Relaxed structures from a DFT study of a neutral C atom on Si's site in clean Si(001)-2×1, strained by +1.5% in its plane

They can include metastable forms, forms that only their symmetry keeps from distorting, and reference structures, such as a clean host or a free molecule. Many lattices were held, and may come from another functional. Learned potentials proposed many of the starting structures, and made any amorphous part.

A slab (1 C, 32 H and 223 Si atoms), relaxed in r2SCAN+rVV10 with the first 64 atoms held:
256
Lattice="15.6054 0 0 0 15.6054 0 0 0 30" pbc="T T F"
H 1.144 1.951 6
H 2.758 1.951 6
H 5.045 1.951 6
H 6.659 1.951 6
H 8.946 1.951 6
H 10.56 1.951 6
H 12.848 1.951 6
H 14.462 1.951 6
H 1.144 5.852 6
H 2.758 5.852 6
H 5.045 5.852 6
H 6.659 5.852 6
H 8.946 5.852 6
H 10.56 5.852 6
H 12.848 5.852 6
H 14.462 5.852 6
H 1.144 9.753 6
H 2.758 9.753 6
H 5.045 9.753 6
H 6.659 9.753 6
H 8.946 9.753 6
H 10.56 9.753 6
H 12.848 9.753 6
H 14.462 9.753 6
H 1.144 13.655 6
H 2.758 13.655 6
H 5.045 13.655 6
H 6.659 13.655 6
H 8.946 13.655 6
H 10.56 13.655 6
H 12.848 13.655 6
H 14.462 13.655 6
Si 0 1.951 6.955
Si 3.901 1.951 6.955
Si 7.803 1.951 6.955
Si 11.704 1.951 6.955
Si 0 5.852 6.955
Si 3.901 5.852 6.955
Si 7.803 5.852 6.955
Si 11.704 5.852 6.955
Si 0 9.753 6.955
Si 3.901 9.753 6.955
Si 7.803 9.753 6.955
Si 11.704 9.753 6.955
Si 0 13.655 6.955
Si 3.901 13.655 6.955
Si 7.803 13.655 6.955
Si 11.704 13.655 6.955
Si 0 0 8.3
Si 3.901 0 8.3
Si 7.803 0 8.3
Si 11.704 0 8.3
Si 0 3.901 8.3
Si 3.901 3.901 8.3
Si 7.803 3.901 8.3
Si 11.704 3.901 8.3
Si 0 7.803 8.3
Si 3.901 7.803 8.3
Si 7.803 7.803 8.3
Si 11.704 7.803 8.3
Si 0 11.704 8.3
Si 3.901 11.704 8.3
Si 7.803 11.704 8.3
Si 11.704 11.704 8.3
Si 1.951 0.002 9.631
Si 5.854 0 9.643
Si 9.75 0 9.633
Si 13.654 0 9.642
Si 1.952 3.903 9.628
Si 13.655 3.901 9.64
Si 1.95 7.804 9.626
Si 5.849 7.803 9.639
Si 9.756 7.803 9.629
Si 13.655 7.803 9.638
Si 1.952 11.705 9.628
Si 13.655 11.705 9.64
Si 5.871 3.93 9.667
Si 9.734 3.932 9.659
Si 5.871 11.675 9.667
Si 9.734 11.674 9.659
Si 1.953 1.954 10.965
Si 5.855 1.961 10.98
Si 9.749 1.961 10.961
Si 13.653 1.952 10.983
Si 1.954 5.855 10.959
Si 5.893 5.902 11.035
Si 9.711 5.903 11.021
Si 13.654 5.853 10.977
Si 5.892 9.704 11.036
Si 9.711 9.702 11.021
Si 1.953 9.753 10.959
Si 13.654 9.753 10.978
Si 5.855 13.645 10.98
Si 9.749 13.645 10.961
Si 1.953 13.655 10.963
Si 13.653 13.654 10.983
Si 0.011 1.952 12.31
Si 3.895 1.956 12.31
Si 7.812 1.997 12.307
Si 11.689 1.955 12.309
Si 0.011 5.852 12.303
Si 3.898 5.862 12.3
Si 11.69 5.859 12.3
Si 3.897 9.746 12.301
Si 11.69 9.748 12.3
Si 0.011 9.754 12.304
Si 7.812 13.609 12.307
Si 0.011 13.654 12.31
Si 3.895 13.652 12.31
Si 11.689 13.653 12.309
Si 7.812 6.126 12.483
Si 7.812 9.479 12.483
Si 0.02 0 13.646
Si 3.895 0.001 13.645
Si 7.822 0 13.633
Si 11.691 0.001 13.645
Si 0.011 3.905 13.646
Si 3.891 3.912 13.642
Si 11.677 3.909 13.642
Si 7.812 3.995 13.641
Si 0.02 7.803 13.638
Si 3.994 7.804 13.635
C 7.816 7.803 13.628
Si 11.602 7.804 13.631
Si 7.812 11.61 13.641
Si 0.011 11.702 13.646
Si 3.891 11.697 13.642
Si 11.677 11.698 13.642
Si 6.142 7.804 14.76
Si 9.475 7.803 14.801
Si 5.865 0.001 14.948
Si 5.857 3.906 14.95
Si 13.644 3.906 14.948
Si 13.617 7.803 14.936
Si 5.857 11.702 14.95
Si 13.644 11.701 14.948
Si 1.959 0.001 15.012
Si 9.751 0 15.008
Si 13.659 0.001 14.951
Si 1.952 3.907 15.007
Si 9.736 3.904 15.008
Si 2.004 7.803 14.992
Si 1.952 11.701 15.007
Si 9.736 11.702 15.009
Si 5.91 5.898 16.203
Si 5.911 9.709 16.203
Si 5.859 1.953 16.274
Si 13.652 1.954 16.275
Si 1.961 5.863 16.348
Si 9.69 5.9 16.278
Si 13.646 5.861 16.267
Si 1.961 9.745 16.347
Si 9.69 9.706 16.278
Si 13.646 9.745 16.267
Si 5.86 13.655 16.274
Si 13.653 13.653 16.275
Si 1.955 1.955 16.358
Si 9.745 1.952 16.356
Si 1.956 13.653 16.358
Si 9.745 13.655 16.356
Si 11.739 1.953 17.648
Si 3.982 5.888 17.6
Si 11.704 5.89 17.597
Si 15.563 5.862 17.641
Si 3.982 9.72 17.6
Si 11.704 9.715 17.597
Si 15.564 9.746 17.641
Si 11.739 13.652 17.648
Si 3.952 1.954 17.651
Si 7.76 1.953 17.663
Si 15.564 1.957 17.651
Si 7.759 5.85 17.651
Si 7.759 9.758 17.651
Si 3.952 13.654 17.651
Si 7.76 13.655 17.663
Si 15.565 13.651 17.652
Si 3.941 0.002 18.993
Si 7.717 0.002 18.998
Si 11.733 0 18.991
Si 15.522 0.002 18.984
Si 4.012 3.928 18.955
Si 7.771 3.906 19
Si 11.765 3.928 18.95
Si 15.575 3.913 18.984
Si 3.945 7.804 18.983
Si 7.715 7.804 18.986
Si 11.722 7.803 18.983
Si 15.52 7.804 18.986
Si 4.012 11.68 18.955
Si 7.771 11.702 19
Si 11.765 11.677 18.95
Si 15.575 11.694 18.985
Si 1.919 0.002 20.197
Si 9.719 -0.001 20.209
Si 2.004 3.923 20.175
Si 9.79 3.906 20.204
Si 1.922 7.805 20.191
Si 9.711 7.802 20.206
Si 2.005 11.687 20.176
Si 9.79 11.697 20.204
Si 13.623 0 20.444
Si 13.669 3.92 20.424
Si 13.616 7.803 20.441
Si 13.669 11.686 20.423
Si 5.822 0.001 20.461
Si 5.882 3.909 20.454
Si 5.824 7.803 20.456
Si 5.882 11.699 20.454
Si 1.964 1.966 21.49
Si 9.756 1.953 21.513
Si 1.958 5.858 21.506
Si 9.751 5.853 21.52
Si 1.958 9.752 21.507
Si 9.751 9.751 21.52
Si 1.965 13.644 21.49
Si 9.756 13.65 21.513
Si 5.851 1.956 21.845
Si 13.644 1.964 21.816
Si 5.852 5.855 21.85
Si 13.648 5.855 21.832
Si 5.853 9.752 21.85
Si 13.646 9.751 21.833
Si 13.644 13.642 21.816
Si 5.851 13.651 21.844
Si 0.119 1.863 23.015
Si 3.775 2.057 23.048
Si 11.585 2.058 23.048
Si 0.12 5.953 23.035
Si 0.119 9.649 23.036
Si 3.775 13.549 23.049
Si 11.585 13.55 23.047
Si 0.12 13.738 23.012
Si 7.927 1.855 23.052
Si 3.776 5.753 23.056
Si 11.582 5.754 23.054
Si 7.925 5.954 23.062
Si 7.925 9.651 23.062
Si 3.777 9.853 23.056
Si 11.581 9.855 23.056
Si 7.927 13.751 23.051
Si 2.891 0 23.759
Si 10.712 0.002 23.77
Si 1 3.905 23.766
Si 8.809 3.904 23.785
Si 2.892 7.803 23.782
Si 10.703 7.805 23.786
Si 1 11.696 23.765
Si 8.808 11.702 23.784
Si 0.661 15.603 24.407
Si 8.488 0 24.453
Si 3.22 3.902 24.464
Si 11.035 3.903 24.465
Si 0.663 7.801 24.452
Si 8.479 7.803 24.473
Si 3.22 11.703 24.464
Si 11.034 11.705 24.464
